Relaxed structures from a DFT study of an O vacancy in amorphous Ga2O3

They can include metastable forms and reference structures, such as a clean host or a free molecule. Learned potentials proposed many of the starting structures, and made any amorphous part.

A periodic cell (Ga72O107, charge +2), relaxed in r2SCAN:
179
Lattice="12.8044 0 0 0 12.8044 0 0 0 12.8044" pbc="T T T"
Ga 7.868 1.778 0.046
O 8.512 9.419 0.144
O 0.33 11.559 0.068
O 6.04 1.381 0.195
O 10.293 11.841 0.157
O 4.182 6.651 0.459
O 5.498 11.052 0.517
Ga 1.994 12.668 0.506
Ga 2.728 7.79 0.68
Ga 11.812 12.69 0.663
O 11.844 8.674 0.835
O 3.648 2.718 0.922
Ga 8.708 11.159 0.888
O 10.862 3.162 1.036
Ga 7.26 5.069 1.052
Ga 9.954 8.667 1.14
O 3.966 9.039 1.33
O 2.515 11.005 1.252
Ga 12.564 7.007 1.395
Ga 5.348 2.358 1.613
O 0.856 3.277 1.647
O 6.854 6.765 1.689
O 8.439 1.647 1.808
Ga 5.209 7.715 1.792
O 5.783 4.182 1.886
O 1.534 7.169 1.915
O 2.155 0.762 2.13
O 7.516 11.868 2.19
Ga 9.45 3.073 2.295
O 11.56 5.674 2.25
O 9.765 10.25 2.256
Ga 6.043 10.815 2.295
O 12.222 0.359 2.389
Ga 12.11 3.839 2.448
O 8.745 4.786 2.375
Ga 2.395 2.611 2.495
O 6.391 9.063 2.617
O 9.45 7.671 2.747
Ga 3.06 10.649 2.923
Ga 7.64 7.776 3.012
O 5.727 1.509 3.196
Ga 4.771 4.977 3.218
Ga 9.999 5.968 3.173
Ga 7.692 0.661 3.309
O 3.081 4.215 3.291
O 4.655 11.509 3.293
O 4.716 6.826 3.428
O 12.533 8.221 3.504
Ga 1.037 0.317 3.624
O 10.846 2.726 3.568
Ga 1.508 7.958 3.666
Ga 11.071 0.859 3.782
O 9.503 12.741 3.774
O 2.977 9.07 3.869
Ga 9.597 10.87 3.948
O 0.19 4.318 4.11
O 1.823 11.497 4.083
O 1.833 1.904 4.303
O 7.946 2.304 4.36
Ga 1.883 5.025 4.501
O 5.737 4.404 4.74
O 7.397 7.186 4.746
Ga 4.989 12.745 4.654
O 2.291 6.777 4.803
O 6.826 12.547 4.785
O 10.39 5.539 4.917
Ga 12.015 9.157 4.947
O 12.396 0.342 4.987
Ga 4.073 7.914 5.012
Ga 6.153 2.584 5.077
O 8.242 10.19 5.091
O 10.994 10.675 5.154
O 5.526 9.226 5.484
O 4.725 1.507 5.633
Ga 11.832 4.183 5.595
Ga 6.271 5.898 5.689
Ga 7.285 8.733 5.807
Ga 2.158 10.812 5.78
O 0.812 9.33 5.86
Ga 8.791 2.137 6.001
Ga 1.714 2.528 6.028
O 2.289 4.297 6.14
O 10.79 8.289 6.092
O 3.939 11.868 6.111
Ga 7.743 11.727 6.188
O 10.062 3.43 6.322
Ga 9.276 5.125 6.356
O 4.827 6.796 6.363
O 8.971 0.388 6.481
O 12.745 2.832 6.603
O 12.756 5.61 6.562
O 3.149 9.402 6.573
Ga 12.297 12.373 6.691
O 7.179 2.686 6.805
O 7.607 5.555 6.873
Ga 4.859 10.146 6.977
O 1.292 11.913 7.038
Ga 11.587 6.932 7.052
Ga 10.402 9.838 7.094
Ga 3.982 0.631 7.285
O 6.288 11.331 7.349
O 2.561 1.808 7.476
O 7.816 8.292 7.516
Ga 1.573 8.555 7.454
Ga 1.641 5.346 7.564
O 8.932 10.957 7.594
O 10.213 5.945 7.728
O 11.779 10.901 7.72
O 11.296 0.712 7.799
O 2.52 6.962 7.779
O 12.67 7.949 8.119
Ga 9.588 12.736 8.24
Ga 12.059 2.374 8.284
Ga 4.364 7.138 8.296
O 5.416 0.921 8.414
Ga 6.878 2.054 8.509
O 5.003 8.937 8.48
O 3.698 4.125 8.558
Ga 7.622 6.627 8.587
Ga 1.69 11.422 8.834
O 5.825 6.091 8.914
O 7.965 0.577 9.021
O 10.275 9.27 8.954
Ga 8.39 9.424 8.995
O 3.241 12.378 8.952
Ga 2.373 2.9 9.096
O 1.13 4.464 9.118
O 1.834 9.559 9.063
Ga 6.514 12.132 9.069
O 10.785 3.222 9.21
O 0.697 1.852 9.388
Ga 10.274 4.941 9.355
Ga 5.186 4.401 9.485
O 8.443 5.19 9.452
Ga 11.495 10.716 9.602
O 7.019 10.432 9.83
O 6.651 3.296 9.851
Ga 12.345 7.827 9.919
O 10.165 11.999 9.926
O 8.119 7.856 10.01
O 0.299 11.873 9.974
O 11.38 6.252 10.205
O 3.909 7.232 10.26
Ga 5.524 9.318 10.261
O 1.15 7.07 10.448
Ga 3.849 0.369 10.502
Ga 2.522 8.473 10.506
O 3.426 2.189 10.586
O 5.57 12.518 10.651
Ga 0.254 0.742 10.769
Ga 0.719 5.266 10.873
O 12.122 9.431 10.851
O 3.891 9.83 11.021
Ga 7.84 4.446 11.052
O 4.844 4.693 11.318
Ga 9.71 0.049 11.465
O 12.404 3.651 11.483
O 9.816 4.529 11.467
O 9.201 1.838 11.572
Ga 5.123 6.568 11.616
O 6.055 8.259 11.702
O 11.538 0.98 11.856
Ga 10.733 2.93 11.929
O 2.03 4.336 11.944
Ga 7.915 7.817 11.875
Ga 3.656 3.478 11.99
O 7.096 5.965 12.004
Ga 10.774 6.022 12.007
O 3.324 12.334 12.066
O 1.258 1.284 12.265
O 1.785 8.873 12.298
O 7.983 12.447 12.337
Ga 6.141 12.433 12.356
Ga 0.117 9.746 12.516
Ga 0.867 3.059 12.639
O 12.512 6.082 12.585
O 7.616 3.617 12.737
O 9.573 7.176 12.724
Ga 3.791 10.51 12.736

A periodic cell (Ga72O107, charge +2), relaxed in HSE06:
179
Lattice="12.8044 0 0 0 12.8044 0 0 0 12.8044" pbc="T T T"
Ga 7.875 1.774 0.046
O 6.05 1.394 0.125
O 0.333 11.531 0.092
O 8.521 9.406 0.151
O 10.288 11.843 0.164
O 4.171 6.642 0.459
O 5.507 11.063 0.506
Ga 1.989 12.64 0.513
Ga 2.725 7.788 0.698
Ga 11.818 12.676 0.653
O 11.846 8.65 0.834
O 3.645 2.703 0.916
Ga 8.712 11.145 0.897
O 10.877 3.168 1.011
Ga 7.265 5.037 1.064
Ga 9.961 8.66 1.142
O 3.975 9.021 1.326
O 2.535 10.99 1.27
Ga 12.577 6.988 1.376
Ga 5.338 2.297 1.578
O 0.857 3.27 1.645
O 6.857 6.734 1.68
O 8.412 1.664 1.823
Ga 5.225 7.7 1.751
O 5.808 4.11 1.904
O 1.524 7.19 1.931
O 2.142 0.752 2.128
Ga 9.467 3.073 2.246
O 7.531 11.836 2.2
O 11.578 5.671 2.257
O 9.773 10.24 2.266
Ga 6.038 10.812 2.291
O 12.214 0.354 2.377
Ga 12.115 3.833 2.449
O 8.763 4.777 2.373
Ga 2.389 2.594 2.491
O 6.395 9.046 2.586
O 9.443 7.65 2.725
Ga 7.64 7.764 2.986
Ga 3.062 10.64 2.955
O 5.694 1.314 3.063
Ga 4.801 4.922 3.219
Ga 10.012 5.963 3.168
Ga 7.641 0.662 3.312
O 3.104 4.181 3.297
O 4.659 11.469 3.3
O 4.749 6.777 3.384
O 10.839 2.719 3.53
O 12.55 8.274 3.547
Ga 1.023 0.305 3.618
Ga 1.507 7.978 3.695
Ga 11.062 0.855 3.76
O 9.486 12.756 3.783
O 3.007 9.049 3.906
Ga 9.589 10.885 3.946
O 0.197 4.313 4.11
O 1.774 11.469 4.067
O 1.822 1.894 4.301
O 7.87 2.29 4.419
Ga 4.976 0.071 4.542
Ga 1.899 5.007 4.484
O 7.4 7.203 4.728
O 5.782 4.441 4.759
O 2.325 6.753 4.758
O 6.793 12.546 4.785
O 10.396 5.545 4.911
Ga 4.123 7.816 4.907
O 12.374 0.347 4.977
Ga 12.058 9.21 4.995
O 8.224 10.203 5.087
O 10.973 10.688 5.167
Ga 6.221 2.697 5.286
O 5.505 9.159 5.508
O 4.786 1.637 5.605
Ga 11.844 4.209 5.596
Ga 6.297 5.937 5.696
Ga 7.298 8.738 5.79
Ga 2.208 10.974 5.814
O 0.864 9.364 5.883
O 3.84 12.11 5.944
Ga 8.817 2.123 6.009
Ga 1.696 2.537 6.021
O 2.267 4.308 6.14
O 10.813 8.32 6.109
Ga 7.687 11.731 6.178
O 10.071 3.435 6.283
O 4.811 6.769 6.343
Ga 9.295 5.129 6.354
O 8.921 0.383 6.503
O 12.737 2.849 6.605
O 12.753 5.64 6.556
Ga 12.26 12.391 6.689
O 3.125 9.665 6.762
O 7.268 2.748 6.907
O 7.635 5.585 6.863
Ga 4.904 10.015 7.05
Ga 11.593 6.963 7.065
Ga 10.369 9.857 7.095
O 1.238 11.965 7.072
Ga 4.006 0.701 7.216
O 6.206 11.317 7.333
O 2.567 1.84 7.461
Ga 1.617 5.383 7.544
O 7.805 8.296 7.507
Ga 1.588 8.626 7.48
O 8.879 10.956 7.589
O 10.237 5.941 7.718
O 11.732 10.928 7.721
O 11.25 0.732 7.781
O 2.519 6.999 7.753
O 12.684 7.96 8.133
Ga 9.564 12.713 8.245
Ga 12.048 2.371 8.277
Ga 4.348 7.077 8.311
O 5.434 0.932 8.366
O 5.042 8.838 8.519
Ga 6.904 2.039 8.566
O 3.74 4.105 8.563
Ga 7.612 6.631 8.59
Ga 1.691 11.431 8.84
O 5.827 6.058 8.902
O 3.232 12.39 8.946
O 7.944 0.54 9.042
O 10.242 9.295 8.95
Ga 8.366 9.428 8.989
Ga 2.385 2.909 9.075
O 1.168 4.484 9.107
O 1.797 9.565 9.132
Ga 6.468 12.124 9.052
O 10.789 3.245 9.192
Ga 10.279 4.957 9.35
O 0.686 1.862 9.379
Ga 5.207 4.379 9.509
O 8.452 5.212 9.458
Ga 11.487 10.714 9.603
O 6.979 10.423 9.81
O 6.679 3.293 9.886
Ga 12.373 7.825 9.928
O 10.161 12 9.928
O 8.079 7.869 10.008
O 0.288 11.878 9.974
O 11.369 6.275 10.2
O 3.902 7.202 10.274
Ga 5.531 9.279 10.291
Ga 3.818 0.354 10.503
O 1.158 7.05 10.46
Ga 2.528 8.461 10.527
O 3.41 2.178 10.581
O 5.548 12.528 10.634
Ga 0.252 0.748 10.758
Ga 0.742 5.247 10.873
O 12.111 9.424 10.852
O 3.905 9.797 11.047
Ga 7.862 4.453 11.058
O 4.841 4.671 11.331
Ga 9.711 0.038 11.472
O 12.415 3.636 11.473
O 9.832 4.528 11.451
O 9.214 1.826 11.581
Ga 5.116 6.543 11.627
O 6.058 8.229 11.732
O 11.543 0.967 11.855
Ga 10.741 2.927 11.913
O 2.028 4.315 11.95
Ga 7.92 7.799 11.877
Ga 3.648 3.454 11.984
O 7.093 5.947 12.002
Ga 10.779 6.025 11.991
O 3.309 12.314 12.066
O 1.249 1.264 12.268
O 1.777 8.849 12.307
Ga 6.149 12.432 12.328
O 7.987 12.44 12.342
Ga 0.115 9.728 12.515
Ga 0.864 3.038 12.639
O 12.511 6.064 12.577
O 7.665 3.618 12.744
O 9.579 7.173 12.708
Ga 3.804 10.507 12.751

A periodic cell (Ga72O107, charge +2), relaxed in r2SCAN:
179
Lattice="12.8044 0 0 0 12.8044 0 0 0 12.8044" pbc="T T T"
O 7.489 3.934 0.008
O 8.659 9.452 0.117
O 6.148 1.539 0.181
Ga 7.928 2.167 0.201
O 4.262 6.764 0.317
O 0.07 11.358 0.28
O 10.197 12.198 0.267
O 5.355 11.356 0.545
Ga 1.67 12.627 0.582
Ga 2.811 7.848 0.687
O 11.841 8.623 0.727
Ga 8.664 11.212 0.693
Ga 5.571 8.136 0.903
O 3.579 2.648 0.965
Ga 9.995 8.607 1.052
O 4.023 9.165 1.165
Ga 12.628 7.045 1.32
O 2.421 11.04 1.317
Ga 11.483 11.723 1.447
Ga 7.12 4.971 1.46
O 6.837 6.78 1.492
O 0.799 3.367 1.595
Ga 5.257 2.272 1.664
O 10.7 3.258 1.789
O 8.332 1.803 1.946
O 1.593 7.166 1.85
O 1.922 0.81 2.146
O 5.625 4.084 2.144
O 7.601 11.793 2.131
O 10.235 10.404 2.168
Ga 6.005 10.92 2.243
O 6.472 9.147 2.274
Ga 12.137 4.078 2.419
O 11.602 5.912 2.355
Ga 2.237 2.662 2.579
O 9.357 7.757 2.632
O 12.132 0.056 2.723
O 8.549 4.825 2.683
Ga 9.291 3.058 2.943
Ga 7.491 7.766 2.909
Ga 3.047 10.648 2.953
O 5.662 1.181 3.057
Ga 9.919 6.058 3.132
Ga 7.628 0.619 3.275
O 2.816 4.26 3.421
O 12.678 8.496 3.382
O 4.658 11.422 3.37
Ga 4.526 4.887 3.477
Ga 1.574 7.948 3.603
Ga 1.012 0.267 3.742
O 3.084 8.99 3.756
O 9.426 12.663 3.786
O 4.975 6.638 3.882
Ga 9.624 10.824 3.886
Ga 11.027 0.669 4.118
O 0.063 4.017 4.109
O 1.855 11.464 4.157
O 1.877 1.818 4.396
O 7.833 2.34 4.414
O 10.444 2.4 4.413
Ga 5.017 0.004 4.584
O 7.504 7.252 4.653
Ga 1.434 5.138 4.823
O 10.21 5.38 4.794
O 2.19 6.797 4.844
O 6.84 12.512 4.758
Ga 12.139 9.276 4.901
O 5.597 4.324 4.956
Ga 4.138 7.995 5.04
O 8.287 10.195 5.007
O 11.01 10.709 5.127
O 12.474 0.311 5.222
Ga 6.204 2.66 5.408
O 5.604 9.318 5.427
Ga 11.605 3.956 5.544
Ga 6.165 6.028 5.473
O 4.793 1.498 5.68
Ga 7.339 8.76 5.73
Ga 8.969 2.166 5.932
O 0.877 9.372 5.912
Ga 2.22 10.825 5.86
O 10.904 8.298 5.951
Ga 1.673 2.508 6.079
O 12.664 5.533 6.08
Ga 7.796 11.763 6.144
O 3.965 11.871 6.142
O 2.275 4.272 6.22
Ga 9.175 5.231 6.311
O 9.017 0.415 6.506
O 4.908 6.968 6.455
O 3.244 9.348 6.527
O 9.987 3.57 6.62
O 12.696 2.792 6.656
O 7.501 5.671 6.758
Ga 11.715 6.874 6.799
O 7.334 2.704 6.91
Ga 4.946 10.214 6.945
Ga 12.367 12.332 6.869
Ga 10.426 9.771 7.025
O 1.348 11.863 7.157
Ga 4.028 0.62 7.309
O 6.346 11.423 7.339
O 7.819 8.341 7.444
Ga 1.658 8.46 7.404
O 2.578 1.774 7.504
O 8.961 10.928 7.516
O 10.255 6.088 7.579
O 11.788 10.816 7.738
O 11.293 0.651 7.936
Ga 2.322 5.152 7.855
O 2.68 6.937 7.878
O 12.781 7.763 8.007
Ga 12.04 2.328 8.312
Ga 4.511 7.304 8.281
Ga 9.581 12.659 8.276
O 5.461 0.986 8.438
O 3.708 4.033 8.548
Ga 7.557 6.687 8.484
O 5.075 9.08 8.515
Ga 6.982 2.06 8.576
O 5.801 6.062 8.896
O 10.237 9.164 8.857
Ga 8.364 9.508 8.908
Ga 1.738 11.32 8.914
O 1.885 9.457 9.044
O 3.268 12.328 8.968
O 8.005 0.571 9.091
Ga 10.27 5.1 9.141
Ga 6.484 12.19 9.1
Ga 2.307 2.739 9.16
O 10.789 3.327 9.223
O 1.218 4.394 9.16
O 0.67 1.778 9.394
O 8.474 5.318 9.362
Ga 5.219 4.374 9.459
Ga 11.414 10.585 9.589
Ga 12.456 7.705 9.806
O 7.029 10.519 9.817
O 6.715 3.36 9.869
O 7.897 7.991 9.921
O 10.015 11.764 9.949
O 0.304 11.706 10.036
O 11.434 6.178 10.158
O 4.067 7.362 10.261
Ga 5.574 9.423 10.338
O 1.239 6.989 10.455
Ga 2.581 8.472 10.519
Ga 3.737 0.288 10.565
O 3.347 2.108 10.627
Ga 0.118 0.602 10.707
O 5.475 12.54 10.693
O 12.132 9.282 10.753
Ga 0.72 5.202 10.895
O 11.217 1.105 10.974
Ga 7.822 4.601 11.025
O 3.913 9.894 11.04
Ga 10.626 2.873 11.095
O 4.693 4.588 11.253
Ga 9.645 0.11 11.403
O 9.713 4.505 11.437
O 12.257 3.707 11.515
Ga 5.084 6.407 11.489
O 9.004 1.902 11.585
O 6.93 6.143 11.603
Ga 7.952 7.812 11.762
Ga 3.561 3.382 12.042
O 1.926 4.186 11.956
Ga 10.778 5.916 11.957
O 6.185 8.553 11.966
O 2.946 12.299 12.019
O 7.952 12.228 12.091
O 0.866 1.169 12.312
O 1.808 8.861 12.262
Ga 6.212 12.606 12.339
Ga 0.123 9.651 12.395
Ga 0.664 2.966 12.637
O 12.498 6.038 12.579
O 9.563 7.138 12.586
Ga 3.699 10.669 12.73

A periodic cell (Ga72O107, charge +2), relaxed in HSE06:
179
Lattice="12.8044 0 0 0 12.8044 0 0 0 12.8044" pbc="T T T"
O 7.497 3.942 0.006
O 8.665 9.454 0.122
O 6.169 1.537 0.188
Ga 7.939 2.178 0.208
O 4.259 6.778 0.304
O 0.081 11.337 0.309
O 10.21 12.181 0.269
O 5.373 11.363 0.54
Ga 1.678 12.625 0.586
Ga 2.814 7.862 0.682
O 11.835 8.612 0.72
Ga 8.671 11.209 0.693
Ga 5.575 8.137 0.89
O 3.591 2.641 0.957
Ga 9.991 8.601 1.048
O 4.032 9.166 1.155
Ga 12.627 7.036 1.301
O 2.446 11.049 1.325
Ga 7.115 4.963 1.466
O 6.821 6.768 1.495
Ga 11.487 11.71 1.46
O 0.791 3.356 1.599
Ga 5.262 2.265 1.661
O 10.7 3.274 1.807
O 1.586 7.185 1.834
O 8.34 1.804 1.951
O 1.912 0.811 2.15
O 7.609 11.787 2.129
O 5.627 4.073 2.151
O 10.24 10.399 2.178
Ga 6.014 10.916 2.235
O 6.476 9.142 2.26
Ga 12.141 4.081 2.427
O 11.611 5.915 2.353
Ga 2.23 2.659 2.586
O 9.349 7.736 2.614
O 12.129 0.045 2.735
O 8.549 4.818 2.677
Ga 7.488 7.759 2.896
O 5.67 1.167 3.045
Ga 9.293 3.055 2.951
Ga 3.054 10.653 2.964
Ga 9.922 6.044 3.119
Ga 7.631 0.614 3.271
O 2.823 4.238 3.423
O 12.689 8.521 3.395
O 4.671 11.415 3.368
Ga 4.522 4.874 3.483
Ga 1.573 7.948 3.589
Ga 1.007 0.262 3.747
O 3.083 8.986 3.751
O 9.428 12.656 3.792
O 4.959 6.624 3.893
Ga 9.627 10.821 3.893
Ga 11.024 0.662 4.125
O 0.052 4.026 4.117
O 1.87 11.471 4.169
O 1.851 1.819 4.399
O 7.826 2.336 4.417
O 10.436 2.388 4.415
Ga 5.032 0 4.577
O 7.482 7.263 4.641
O 10.196 5.373 4.783
O 2.164 6.792 4.826
O 6.848 12.51 4.755
Ga 1.399 5.15 4.851
Ga 12.149 9.274 4.919
O 5.598 4.323 4.958
Ga 4.149 8.005 5.032
O 8.287 10.197 5.012
O 11.002 10.692 5.136
O 12.465 0.292 5.226
Ga 6.203 2.662 5.41
O 5.603 9.32 5.43
Ga 11.592 3.954 5.546
Ga 6.155 6.031 5.469
O 4.801 1.49 5.669
Ga 7.336 8.763 5.724
Ga 8.958 2.163 5.93
O 0.88 9.38 5.933
Ga 2.221 10.829 5.872
O 10.919 8.302 5.974
Ga 1.662 2.513 6.078
O 12.635 5.534 6.079
Ga 7.798 11.765 6.145
O 3.968 11.872 6.149
O 2.25 4.278 6.232
Ga 9.175 5.234 6.305
O 4.908 6.981 6.448
O 9.008 0.42 6.512
O 3.245 9.354 6.527
O 9.974 3.57 6.606
O 12.686 2.792 6.656
O 7.504 5.684 6.744
Ga 11.712 6.876 6.822
O 7.326 2.7 6.911
Ga 4.946 10.218 6.942
Ga 12.368 12.335 6.881
Ga 10.426 9.785 7.025
O 1.345 11.859 7.168
Ga 4.029 0.623 7.3
O 6.348 11.422 7.338
O 7.809 8.343 7.438
Ga 1.665 8.462 7.412
O 2.58 1.778 7.494
O 8.96 10.935 7.516
O 10.252 6.078 7.577
O 11.782 10.824 7.746
O 11.286 0.654 7.934
Ga 2.341 5.148 7.868
O 2.688 6.935 7.879
O 12.794 7.751 8.019
Ga 12.035 2.326 8.31
Ga 4.514 7.316 8.272
Ga 9.576 12.66 8.278
O 5.457 0.98 8.43
O 3.72 4.022 8.538
Ga 7.55 6.687 8.476
O 5.069 9.088 8.514
Ga 6.972 2.057 8.574
O 5.793 6.067 8.882
O 10.224 9.183 8.855
Ga 8.354 9.507 8.897
Ga 1.736 11.321 8.921
O 1.892 9.458 9.049
O 3.256 12.336 8.979
O 7.997 0.573 9.083
Ga 10.26 5.103 9.145
Ga 6.484 12.19 9.096
Ga 2.311 2.731 9.153
O 10.798 3.336 9.221
O 1.246 4.394 9.178
O 0.668 1.78 9.385
O 8.466 5.322 9.356
Ga 5.219 4.382 9.455
Ga 11.404 10.585 9.59
Ga 12.471 7.699 9.816
O 7.019 10.515 9.807
O 6.712 3.368 9.856
O 7.897 7.99 9.909
O 0.305 11.713 10.038
O 10.025 11.782 9.951
O 11.415 6.197 10.15
O 4.077 7.378 10.261
Ga 5.568 9.421 10.337
O 1.243 6.979 10.467
Ga 2.588 8.478 10.522
Ga 3.742 0.288 10.568
O 3.342 2.106 10.624
Ga 0.121 0.608 10.701
O 12.139 9.284 10.746
O 5.483 12.555 10.692
Ga 0.735 5.191 10.908
O 11.225 1.113 10.979
Ga 7.818 4.605 11.018
Ga 10.632 2.878 11.089
O 3.918 9.897 11.051
O 4.677 4.591 11.242
Ga 9.663 0.112 11.418
O 9.713 4.51 11.415
O 12.262 3.704 11.52
Ga 5.075 6.404 11.485
O 9.026 1.902 11.607
O 6.919 6.142 11.588
Ga 7.949 7.809 11.745
Ga 10.769 5.926 11.937
Ga 3.558 3.375 12.039
O 1.924 4.174 11.974
O 6.194 8.554 11.959
O 2.96 12.307 12.03
O 7.967 12.231 12.096
O 0.868 1.161 12.31
O 1.804 8.858 12.256
Ga 6.229 12.611 12.333
Ga 0.12 9.646 12.395
Ga 0.66 2.954 12.643
O 12.484 6.035 12.566
O 9.555 7.143 12.569
Ga 3.716 10.682 12.736

A periodic cell (Ga72O107, charge +2), relaxed in r2SCAN:
179
Lattice="12.8044 0 0 0 12.8044 0 0 0 12.8044" pbc="T T T"
O 7.587 3.918 0.021
O 8.668 9.436 0.124
O 6.188 1.523 0.16
Ga 7.966 2.138 0.199
O 4.267 6.747 0.331
O 0.08 11.363 0.315
O 10.209 12.195 0.273
O 5.368 11.348 0.533
Ga 1.675 12.594 0.563
Ga 2.821 7.839 0.713
Ga 8.676 11.198 0.692
O 11.843 8.62 0.752
Ga 5.586 8.105 0.906
O 3.618 2.619 0.964
Ga 9.994 8.594 1.073
O 4.045 9.147 1.184
Ga 12.634 7.042 1.332
O 2.44 11.014 1.31
Ga 7.242 4.967 1.459
O 6.87 6.756 1.518
Ga 11.481 11.729 1.468
Ga 5.314 2.246 1.641
O 0.833 3.381 1.652
O 10.786 3.221 1.821
O 8.367 1.792 1.947
O 1.595 7.162 1.878
O 1.949 0.757 2.134
O 5.733 4.053 2.094
O 7.613 11.781 2.131
O 10.239 10.401 2.173
Ga 6.016 10.905 2.231
O 11.593 5.906 2.343
O 6.489 9.13 2.27
Ga 2.306 2.583 2.498
Ga 12.171 4.094 2.499
O 12.135 0.058 2.742
O 8.637 4.821 2.746
O 9.37 7.765 2.673
Ga 9.35 3.026 2.943
Ga 7.499 7.758 2.935
O 5.684 1.152 3.035
Ga 3.061 10.635 2.953
Ga 9.972 6.092 3.217
Ga 7.642 0.613 3.284
O 2.982 4.197 3.32
Ga 4.695 4.878 3.403
O 12.646 8.461 3.418
O 4.675 11.4 3.366
Ga 1.549 7.949 3.637
Ga 1.009 0.262 3.733
O 3.067 8.982 3.781
O 9.433 12.65 3.785
O 5.006 6.634 3.861
Ga 9.61 10.812 3.887
O 1.86 11.464 4.149
Ga 11.03 0.652 4.15
O 0.095 4.27 4.202
O 1.82 1.874 4.334
O 7.849 2.322 4.416
O 10.451 2.383 4.42
Ga 1.804 5 4.56
Ga 5.023 12.789 4.592
O 7.513 7.235 4.677
O 2.219 6.746 4.803
O 6.847 12.508 4.768
O 5.66 4.316 4.927
O 10.355 5.543 4.922
Ga 12.124 9.277 4.926
Ga 4.127 7.959 5.033
O 8.278 10.187 5.016
O 11 10.715 5.124
O 12.497 0.315 5.239
Ga 6.242 2.649 5.423
O 5.59 9.263 5.444
Ga 6.152 6.022 5.507
O 4.808 1.514 5.655
Ga 11.719 4.118 5.7
Ga 7.342 8.75 5.745
Ga 9.021 2.187 5.921
O 0.883 9.365 5.899
Ga 2.243 10.85 5.859
O 10.877 8.325 5.989
Ga 1.679 2.488 6.059
O 3.963 11.897 6.102
O 2.245 4.263 6.178
Ga 7.791 11.764 6.157
Ga 9.18 5.273 6.344
O 9.039 0.427 6.502
O 4.83 6.909 6.453
O 10.025 3.628 6.601
O 12.71 5.561 6.62
O 3.229 9.385 6.566
O 12.719 2.808 6.675
O 7.486 5.664 6.772
O 7.379 2.712 6.918
Ga 12.391 12.368 6.901
Ga 11.617 6.975 6.982
Ga 10.41 9.825 7.033
Ga 4.949 10.13 6.989
O 1.354 11.848 7.172
Ga 4.035 0.623 7.287
O 6.319 11.376 7.337
Ga 1.621 8.532 7.448
O 2.559 1.736 7.467
O 7.797 8.335 7.463
O 8.94 10.948 7.524
Ga 1.607 5.322 7.599
O 10.144 6.159 7.676
O 11.772 10.858 7.746
O 2.514 6.925 7.819
O 11.308 0.691 7.949
O 12.703 7.936 8.1
Ga 12.072 2.357 8.347
Ga 4.377 7.157 8.288
Ga 9.589 12.682 8.275
O 5.479 0.971 8.402
O 3.693 4.002 8.534
Ga 7.502 6.671 8.504
O 5.042 8.952 8.525
Ga 6.989 2.056 8.574
O 5.758 6.02 8.914
O 10.226 9.199 8.869
Ga 8.356 9.489 8.922
Ga 1.76 11.339 8.935
O 3.302 12.317 8.958
O 7.997 0.554 9.081
Ga 2.361 2.828 9.098
O 1.123 4.422 9.148
O 1.893 9.483 9.09
Ga 6.471 12.176 9.088
O 10.791 3.345 9.223
Ga 10.213 5.111 9.215
O 0.72 1.825 9.399
O 8.404 5.278 9.362
Ga 5.169 4.303 9.454
Ga 11.425 10.615 9.599
O 7 10.492 9.805
O 6.695 3.315 9.896
Ga 12.416 7.746 9.892
O 7.901 7.965 9.936
O 10.026 11.788 9.944
O 0.318 11.745 10.036
O 11.39 6.22 10.189
O 3.989 7.275 10.268
Ga 5.571 9.36 10.318
O 1.202 7.004 10.477
Ga 2.569 8.457 10.543
Ga 3.738 0.293 10.557
O 3.324 2.094 10.629
Ga 0.167 0.648 10.708
O 5.478 12.545 10.683
O 12.108 9.335 10.807
Ga 0.722 5.206 10.901
O 11.254 1.114 10.982
Ga 7.785 4.569 11.018
Ga 10.635 2.871 11.087
O 3.927 9.841 11.053
O 4.715 4.539 11.286
Ga 9.68 0.107 11.407
O 9.716 4.516 11.383
Ga 5.062 6.361 11.487
O 9.03 1.889 11.575
O 12.243 3.719 11.55
O 6.915 6.112 11.631
Ga 7.947 7.778 11.777
Ga 3.545 3.352 12.027
O 1.918 4.184 11.975
Ga 10.779 5.899 11.99
O 6.186 8.527 11.967
O 2.936 12.262 11.992
O 7.975 12.215 12.084
O 0.886 1.191 12.341
O 1.805 8.85 12.293
Ga 6.234 12.586 12.316
Ga 0.131 9.658 12.438
O 12.505 6.04 12.592
O 9.551 7.107 12.63
Ga 0.643 2.985 12.681
Ga 3.717 10.646 12.725
